Relaxed structures from a DFT study of one added water molecule (whole or as two hydroxyls) in amorphous In-Zn oxide (In:Zn = 1:2)

They can include metastable forms and reference structures, such as a clean host or a free molecule. Learned potentials proposed many of the starting structures, and made any amorphous part.

A periodic cell (H2In24O85Zn48), relaxed in r2SCAN:
159
Lattice="12.443 0 0 0 12.443 0 0 0 12.443" pbc="T T T"
In 1.565 11.004 0
O 8.805 6.032 0.096
O 1.516 6.546 0.146
O 8.891 9.62 0.221
O 3.736 10.812 0.285
Zn 7.574 2.016 0.415
In 3.742 6.123 0.551
In 11.015 9.535 0.598
In 4.324 0.434 0.664
H 5.296 2.944 0.893
O 4.106 8.219 1.046
O 2.147 0.325 1.093
Zn 0.678 1.624 1.222
O 8.415 0.136 1.345
O 11.112 1.999 1.301
Zn 6.057 7.803 1.413
O 0.7 9.655 1.374
O 11.234 7.584 1.472
O 6.457 10.42 1.499
O 4.787 2.397 1.556
O 5.761 5.804 1.582
O 0.778 3.791 1.725
Zn 3.028 3.286 1.82
In 10.457 0.029 1.867
In 7.837 5.175 1.891
In 0.982 7.621 1.866
O 7.593 3.03 2.182
In 8.29 9.659 2.306
In 4.266 10.083 2.251
Zn 11.324 3.64 2.354
O 7.788 7.65 2.381
O 3.264 5.186 2.475
O 10.311 10.328 2.544
Zn 6.81 12.034 2.65
O 9.808 4.893 2.732
O 4.575 12.17 2.745
O 0.005 0.084 2.812
Zn 10.592 6.647 3.013
Zn 2.542 0.166 3.108
Zn 0.577 10.659 3.07
Zn 5.884 2.609 3.172
Zn 1.467 4.905 3.2
O 2.465 2.077 3.275
O 0.052 6.22 3.31
O 2.325 7.707 3.51
Zn 8.407 1.882 3.636
In 5.019 5.54 3.594
O 5.145 8.946 3.724
O 2.439 10.807 3.859
O 9.894 0.664 3.988
O 6.625 1 3.964
O 7.752 10.755 4.031
O 7.145 5.419 4.055
O 11.417 3.212 4.289
Zn 7.953 7.172 4.311
O 12.437 9.331 4.38
Zn 10.545 9.499 4.367
In 11.952 1.151 4.547
O 4.964 3.623 4.557
Zn 9.58 4.154 4.552
O 9.922 7.594 4.554
Zn 4.944 0.326 4.758
In 0.715 7.436 4.868
In 3.65 8.334 5.017
Zn 6.318 9.806 5.046
O 1.813 4.772 5.108
In 2.866 2.814 5.158
Zn 8.912 11.848 5.156
O 8.252 2.979 5.275
O 4.622 6.439 5.485
Zn 1.378 10.362 5.615
Zn 6.66 4.095 5.683
O 7.306 8.257 5.744
O 0.149 11.896 5.758
O 0.841 2.162 5.913
O 5.577 11.38 5.946
In 12.336 4.219 5.973
O 9.974 10.375 6.002
O 3.628 1.023 6.057
O 10.242 4.891 6.202
Zn 10.478 6.815 6.301
O 1.879 8.536 6.285
Zn 3.262 5.442 6.45
O 12.428 6.397 6.519
O 4.673 8.953 6.72
Zn 6.17 7.077 6.771
Zn 8.627 9.191 6.818
O 8.561 0.141 6.99
Zn 8.075 1.996 6.952
O 3.137 3.654 7.113
Zn 11.188 11.366 7.112
In 1.352 0.559 7.219
O 7.281 5.378 7.239
O 6.271 2.763 7.352
Zn 6.776 11.98 7.358
In 4.236 10.859 7.509
O 2.156 11.073 7.596
Zn 9.131 4.497 7.729
O 9.627 7.766 7.699
Zn 1.262 7.356 7.763
In 4.359 2.043 7.914
O 12.224 3.728 8.071
O 3.006 6.523 8.077
O 7.552 10.272 8.06
O 11.864 0.409 8.179
O 9.174 2.67 8.426
Zn 4.192 8.009 8.401
O 5.237 0.113 8.506
Zn 11.103 2.165 8.481
Zn 1.721 3.453 8.5
O 2.345 1.628 8.745
Zn 6.306 4.245 8.658
Zn 8.149 6.701 8.844
O 6.112 7.545 8.772
Zn 8.928 11.387 8.81
O 10.759 10.53 9.035
O 0.067 7.332 9.267
O 4.513 3.811 9.412
O 9.8 5.451 9.369
O 3.943 9.696 9.351
In 11.876 5.28 9.499
In 10.566 8.457 9.465
Zn 2.084 10.41 9.496
Zn 6.887 9.252 9.579
Zn 3.328 5.41 9.69
O 1.487 4.757 9.964
O 7.146 5.205 10.11
O 8.555 8.217 10.091
Zn 8.931 1.709 10.202
O 10.935 1.617 10.36
In 11.521 12.09 10.351
Zn 5.406 12.39 10.438
O 1.2 11.869 10.516
O 8.668 12.258 10.468
Zn 5.936 6.571 10.608
Zn 1.97 1.268 10.667
O 6.081 10.538 10.807
O 4.033 6.725 10.947
Zn 8.832 4.733 11.001
O 3.877 1.139 11.128
Zn 0.858 7.76 11.106
O 1.981 9.295 11.125
Zn 4.414 3.035 11.181
O 11.323 8.169 11.408
In 4.377 9.158 11.482
H 6.528 4.083 11.56
O 11.514 4.806 11.608
O 8.934 2.94 11.71
O 0.794 2.306 11.775
Zn 10.989 2.725 11.931
O 6.298 7.991 11.879
O 6.143 3.332 12.037
Zn 8.254 7.87 11.979
In 1.145 4.367 12.089
In 7.595 11.306 12.144
O 6.275 0.545 12.184
O 3.232 4.103 12.386
Zn 10.763 6.423 12.433
O 11.512 11.51 12.428

A periodic cell (H2In24O85Zn48), relaxed in HSE06:
159
Lattice="12.443 0 0 0 12.443 0 0 0 12.443" pbc="T T T"
In 1.596 10.979 0.009
O 8.81 6.031 0.112
O 1.514 6.555 0.159
O 8.887 9.63 0.216
O 3.751 10.803 0.275
Zn 7.568 2.021 0.41
In 3.734 6.131 0.553
In 11.007 9.542 0.595
In 4.314 0.434 0.666
H 5.29 2.934 0.877
O 4.141 8.215 1.027
O 2.145 0.301 1.092
Zn 0.673 1.609 1.216
O 8.426 0.126 1.341
O 11.112 1.996 1.306
Zn 6.084 7.761 1.373
O 0.693 9.663 1.368
O 4.779 2.398 1.54
O 11.237 7.597 1.464
O 6.472 10.427 1.491
O 5.775 5.789 1.587
O 0.794 3.797 1.73
Zn 3.032 3.305 1.827
In 10.455 0.029 1.872
In 7.846 5.163 1.905
In 0.97 7.634 1.86
O 7.593 3.035 2.179
In 4.359 10.079 2.201
In 8.29 9.672 2.295
Zn 11.341 3.629 2.371
O 7.791 7.676 2.377
O 3.279 5.209 2.475
O 10.299 10.329 2.536
Zn 6.832 12.048 2.639
O 9.814 4.891 2.74
O 4.573 12.152 2.731
O 12.43 0.093 2.819
Zn 10.597 6.649 3.005
Zn 2.555 0.165 3.108
Zn 0.587 10.666 3.071
Zn 5.875 2.613 3.154
Zn 1.48 4.935 3.202
O 2.493 2.08 3.279
O 0.06 6.242 3.304
O 2.303 7.73 3.503
Zn 8.396 1.883 3.644
In 5.031 5.54 3.593
O 5.118 8.969 3.731
O 6.613 1.008 3.949
O 2.403 10.849 3.915
O 9.89 0.664 3.991
O 7.149 5.434 4.046
O 7.747 10.753 4.02
O 11.423 3.2 4.304
Zn 7.955 7.19 4.3
O 12.42 9.35 4.384
Zn 10.534 9.506 4.37
O 4.973 3.637 4.547
In 11.943 1.143 4.554
Zn 9.594 4.156 4.565
O 9.925 7.592 4.551
Zn 4.959 0.316 4.766
In 0.7 7.472 4.854
In 3.631 8.345 5.004
Zn 6.31 9.807 5.045
O 1.809 4.744 5.107
In 2.858 2.804 5.161
Zn 8.902 11.845 5.161
O 8.258 2.982 5.276
O 4.609 6.451 5.465
Zn 1.371 10.386 5.62
Zn 6.663 4.085 5.681
O 7.303 8.261 5.743
O 0.121 11.912 5.783
O 0.838 2.148 5.915
In 12.344 4.213 5.974
O 9.963 10.377 6.009
O 5.578 11.377 5.963
O 3.646 1.04 6.052
O 10.263 4.887 6.21
Zn 10.486 6.812 6.297
O 1.866 8.544 6.275
Zn 3.258 5.44 6.439
O 12.439 6.398 6.483
O 4.641 8.968 6.704
Zn 6.176 7.066 6.756
Zn 8.627 9.182 6.83
O 8.541 0.137 6.995
Zn 8.077 1.994 6.955
O 3.141 3.649 7.104
Zn 11.181 11.363 7.127
In 1.334 0.564 7.232
O 7.287 5.37 7.243
O 6.267 2.751 7.361
Zn 6.768 11.959 7.386
In 4.225 10.862 7.504
O 2.16 11.095 7.602
Zn 9.15 4.49 7.734
Zn 1.251 7.341 7.745
O 9.646 7.763 7.703
In 4.355 2.039 7.903
O 12.229 3.733 8.073
O 2.999 6.523 8.069
O 7.561 10.261 8.077
O 11.874 0.4 8.209
O 9.188 2.662 8.42
Zn 4.189 8.014 8.378
O 5.217 0.107 8.512
Zn 11.114 2.161 8.504
Zn 1.729 3.454 8.499
O 2.343 1.626 8.742
Zn 6.298 4.238 8.658
Zn 8.154 6.686 8.848
O 6.104 7.537 8.755
Zn 8.927 11.384 8.829
O 10.753 10.532 9.062
O 0.056 7.319 9.263
O 3.946 9.694 9.347
O 4.501 3.808 9.407
O 9.812 5.441 9.375
In 11.882 5.274 9.51
In 10.565 8.454 9.467
Zn 2.1 10.422 9.506
Zn 6.888 9.237 9.585
Zn 3.318 5.418 9.69
O 1.482 4.751 9.972
O 7.145 5.196 10.109
O 8.565 8.201 10.084
Zn 8.926 1.71 10.198
O 10.925 1.585 10.375
In 11.546 12.08 10.363
Zn 5.406 12.381 10.447
O 1.206 11.857 10.547
O 8.572 12.28 10.451
Zn 5.931 6.567 10.59
Zn 1.976 1.26 10.671
O 6.077 10.526 10.817
Zn 8.826 4.738 11.01
O 4.035 6.719 10.956
O 3.878 1.138 11.142
Zn 0.855 7.766 11.105
O 1.993 9.291 11.127
Zn 4.404 3.041 11.18
O 11.321 8.182 11.403
H 6.524 4.069 11.547
In 4.387 9.151 11.47
O 11.529 4.809 11.61
O 8.935 2.939 11.705
O 0.8 2.309 11.779
Zn 10.984 2.712 11.934
O 6.31 7.987 11.852
O 6.138 3.323 12.025
Zn 8.265 7.874 11.974
In 1.147 4.362 12.096
In 7.589 11.312 12.141
O 6.261 0.532 12.213
O 3.226 4.122 12.386
Zn 10.767 6.428 12.43
O 11.479 11.507 12.424

A periodic cell (H2In24O85Zn48), relaxed in r2SCAN:
159
Lattice="12.443 0 0 0 12.443 0 0 0 12.443" pbc="T T T"
Zn 10.797 6.393 0.009
In 1.607 10.958 0.025
O 11.491 11.485 0.022
O 8.84 5.993 0.113
O 1.501 6.524 0.17
O 8.903 9.575 0.229
O 3.796 10.775 0.289
H 5.913 4.262 0.363
Zn 7.616 1.945 0.488
In 3.685 6.122 0.544
In 11.027 9.507 0.622
In 4.364 0.408 0.7
O 2.16 0.237 1.141
O 4.174 8.164 1.05
Zn 0.717 1.569 1.274
O 11.133 1.968 1.331
O 8.435 0.111 1.362
Zn 6.095 7.661 1.363
O 0.711 9.624 1.393
O 4.718 2.296 1.453
O 5.81 5.649 1.517
O 11.239 7.55 1.499
O 6.495 10.427 1.493
O 0.803 3.766 1.74
Zn 3.099 3.218 1.836
In 7.914 5.141 1.938
In 0.973 7.594 1.899
In 10.471 12.436 1.899
O 7.611 3.007 2.177
In 4.374 10.029 2.233
In 8.286 9.604 2.312
Zn 11.372 3.601 2.385
O 7.779 7.587 2.387
O 3.292 5.157 2.47
O 10.298 10.28 2.563
Zn 6.842 12.005 2.687
O 12.439 0.031 2.84
O 9.855 4.849 2.775
O 4.601 12.081 2.802
Zn 5.793 2.514 2.992
Zn 10.627 6.609 3.05
Zn 0.621 10.627 3.099
Zn 2.6 0.118 3.15
Zn 1.506 4.856 3.214
O 2.392 2.027 3.316
O 0.08 6.173 3.338
O 2.346 7.667 3.517
In 5.043 5.463 3.583
Zn 8.387 1.869 3.663
O 5.185 8.89 3.737
O 6.617 1.005 3.948
O 2.441 10.777 3.942
O 9.897 0.652 4.008
O 7.765 10.715 4.042
O 7.15 5.38 4.066
O 11.455 3.171 4.318
Zn 7.96 7.131 4.332
O 0.01 9.276 4.389
Zn 10.565 9.46 4.375
O 4.978 3.542 4.511
In 11.982 1.111 4.571
Zn 9.629 4.091 4.588
O 9.924 7.553 4.572
Zn 4.978 0.304 4.786
In 0.749 7.392 4.893
In 3.671 8.301 5.015
O 1.85 4.725 5.125
Zn 6.336 9.765 5.066
In 2.89 2.757 5.182
Zn 8.94 11.813 5.161
O 8.281 2.949 5.311
O 4.643 6.388 5.48
Zn 1.393 10.321 5.648
Zn 6.642 3.994 5.654
O 7.321 8.214 5.766
O 0.153 11.854 5.792
O 0.858 2.12 5.958
In 12.374 4.176 5.997
O 9.99 10.339 6.006
O 5.602 11.339 5.961
O 3.658 0.981 6.093
O 10.274 4.849 6.231
Zn 10.513 6.77 6.308
O 1.905 8.487 6.31
Zn 3.291 5.398 6.464
O 0.018 6.348 6.542
O 4.685 8.912 6.729
Zn 6.171 7.024 6.766
Zn 8.653 9.152 6.821
O 8.576 0.099 7.004
Zn 8.083 1.949 6.977
O 3.168 3.614 7.149
Zn 11.206 11.314 7.137
In 1.347 0.513 7.259
O 6.274 2.732 7.341
O 7.308 5.348 7.288
Zn 6.795 11.93 7.375
In 4.243 10.825 7.508
O 2.165 11.031 7.625
Zn 9.145 4.44 7.736
O 9.669 7.735 7.698
Zn 1.302 7.295 7.789
In 4.37 1.998 7.964
O 12.239 3.692 8.094
O 3.046 6.457 8.109
O 7.586 10.229 8.075
O 11.856 0.369 8.214
O 9.184 2.622 8.45
Zn 4.205 7.969 8.413
O 5.258 0.068 8.515
Zn 11.121 2.132 8.5
Zn 1.734 3.408 8.525
Zn 6.307 4.2 8.66
O 2.347 1.582 8.774
Zn 8.186 6.675 8.791
O 6.141 7.508 8.77
Zn 8.966 11.346 8.803
O 10.797 10.478 9.039
O 0.091 7.29 9.286
O 9.804 5.413 9.377
O 3.972 9.664 9.36
O 4.56 3.698 9.509
In 11.89 5.242 9.514
In 10.598 8.418 9.476
Zn 2.101 10.377 9.523
Zn 6.924 9.213 9.593
Zn 3.369 5.317 9.727
O 1.498 4.717 9.983
O 8.582 8.152 10.083
Zn 8.968 1.665 10.224
O 7.123 5.1 10.177
O 10.977 1.622 10.39
In 11.49 12.06 10.394
Zn 5.417 12.349 10.446
O 1.186 11.813 10.547
O 8.828 12.191 10.494
Zn 5.955 6.555 10.572
Zn 1.981 1.205 10.693
O 6.132 10.518 10.814
O 4.052 6.7 10.941
Zn 8.88 4.701 11.014
O 3.897 1.068 11.137
Zn 0.877 7.736 11.12
O 2.027 9.252 11.151
Zn 4.412 2.946 11.348
H 6.566 4.249 11.326
O 11.343 8.138 11.428
In 4.415 9.127 11.476
O 11.514 4.76 11.622
O 8.898 2.893 11.724
O 0.842 2.245 11.827
O 6.337 7.955 11.858
Zn 10.986 2.686 11.977
Zn 8.296 7.828 11.973
O 6.356 0.585 12.118
O 6.169 3.666 12.062
In 1.146 4.311 12.106
In 7.644 11.298 12.144
O 3.229 4.129 12.368

A periodic cell (H2In24O85Zn48), relaxed in HSE06:
159
Lattice="12.443 0 0 0 12.443 0 0 0 12.443" pbc="T T T"
Zn 10.801 6.399 0.005
In 1.646 10.932 0.031
O 11.444 11.486 0.019
O 8.846 5.992 0.127
O 1.498 6.537 0.182
O 8.9 9.582 0.225
O 3.816 10.767 0.278
H 5.922 4.304 0.361
Zn 7.625 1.938 0.491
In 3.667 6.135 0.543
In 11.018 9.515 0.617
In 4.358 0.41 0.703
O 4.201 8.16 1.032
O 2.159 0.213 1.137
Zn 0.709 1.548 1.265
O 11.131 1.967 1.335
Zn 6.115 7.624 1.328
O 8.443 0.107 1.358
O 4.703 2.294 1.444
O 0.703 9.634 1.383
O 5.832 5.633 1.522
O 11.241 7.564 1.492
O 6.514 10.431 1.481
O 0.82 3.776 1.746
Zn 3.098 3.234 1.843
In 0.96 7.61 1.894
In 10.468 12.437 1.901
In 7.924 5.126 1.95
O 7.615 3.007 2.176
In 4.447 10.024 2.19
In 8.29 9.614 2.3
Zn 11.392 3.589 2.402
O 7.781 7.612 2.381
O 3.31 5.182 2.469
O 10.288 10.283 2.555
Zn 6.859 12.01 2.679
O 12.423 0.044 2.844
O 9.86 4.847 2.782
O 4.601 12.063 2.784
Zn 5.79 2.517 2.976
Zn 10.632 6.61 3.04
Zn 2.61 0.121 3.146
Zn 0.625 10.636 3.097
Zn 1.522 4.888 3.217
O 2.416 2.031 3.322
O 0.089 6.197 3.332
O 2.323 7.694 3.51
In 5.057 5.459 3.582
Zn 8.378 1.865 3.671
O 5.154 8.911 3.739
O 6.607 1.008 3.933
O 9.894 0.647 4.012
O 7.761 10.709 4.032
O 2.405 10.819 3.982
O 7.154 5.392 4.056
O 11.46 3.159 4.333
Zn 7.961 7.147 4.318
O 12.437 9.296 4.391
Zn 10.552 9.464 4.377
O 4.987 3.551 4.502
In 11.971 1.102 4.578
Zn 9.642 4.092 4.6
O 9.928 7.549 4.568
Zn 4.992 0.295 4.793
In 0.733 7.428 4.879
In 3.655 8.302 5.004
O 1.847 4.698 5.125
Zn 6.325 9.764 5.062
In 2.882 2.747 5.188
Zn 8.931 11.807 5.166
O 8.287 2.949 5.311
O 4.633 6.395 5.462
Zn 6.642 3.976 5.653
Zn 1.385 10.341 5.653
O 7.317 8.216 5.762
O 0.127 11.868 5.814
O 0.853 2.106 5.961
In 12.381 4.171 5.998
O 9.979 10.338 6.014
O 5.6 11.334 5.974
O 3.677 0.999 6.088
O 10.294 4.844 6.239
Zn 10.517 6.766 6.305
O 1.893 8.493 6.3
Zn 3.286 5.394 6.455
O 0.027 6.35 6.505
O 4.652 8.926 6.712
Zn 6.182 7.008 6.752
Zn 8.651 9.139 6.83
O 8.555 0.093 7.01
Zn 8.087 1.947 6.98
O 3.172 3.608 7.144
Zn 11.202 11.306 7.151
In 1.327 0.517 7.273
O 7.314 5.336 7.288
O 6.271 2.717 7.351
Zn 6.785 11.908 7.398
In 4.231 10.827 7.503
O 2.168 11.052 7.63
Zn 9.163 4.433 7.742
O 9.681 7.727 7.704
Zn 1.289 7.28 7.771
In 4.366 1.993 7.956
O 12.245 3.698 8.094
O 3.038 6.457 8.101
O 7.593 10.218 8.088
O 11.862 0.358 8.242
O 9.197 2.613 8.445
Zn 4.202 7.974 8.389
O 5.238 0.061 8.52
Zn 11.133 2.128 8.521
Zn 1.741 3.406 8.524
Zn 6.3 4.191 8.659
O 2.344 1.577 8.772
Zn 8.19 6.656 8.801
O 6.132 7.502 8.753
Zn 8.966 11.342 8.814
O 10.794 10.475 9.062
O 0.079 7.276 9.282
O 9.82 5.399 9.385
O 3.972 9.662 9.355
O 4.552 3.694 9.508
In 11.896 5.233 9.525
In 10.595 8.413 9.476
Zn 2.115 10.389 9.531
Zn 6.926 9.199 9.596
Zn 3.358 5.323 9.729
O 1.494 4.709 9.992
O 8.591 8.137 10.079
Zn 8.969 1.663 10.221
O 7.127 5.106 10.165
O 10.973 1.595 10.405
In 11.505 12.05 10.407
O 8.767 12.201 10.486
Zn 5.41 12.34 10.454
Zn 5.946 6.555 10.553
O 1.187 11.801 10.579
Zn 1.988 1.196 10.699
O 6.131 10.508 10.821
O 4.052 6.696 10.948
Zn 8.872 4.704 11.023
Zn 0.874 7.742 11.118
O 3.901 1.073 11.152
O 2.041 9.247 11.152
H 6.561 4.264 11.325
Zn 4.414 2.958 11.362
O 11.341 8.15 11.423
In 4.426 9.122 11.463
O 11.53 4.762 11.626
O 8.898 2.89 11.72
O 0.85 2.248 11.833
O 6.345 7.952 11.834
Zn 10.981 2.679 11.98
Zn 8.303 7.832 11.969
O 6.346 0.574 12.14
O 6.164 3.702 12.064
In 1.147 4.304 12.114
In 7.641 11.302 12.139
O 3.221 4.151 12.37
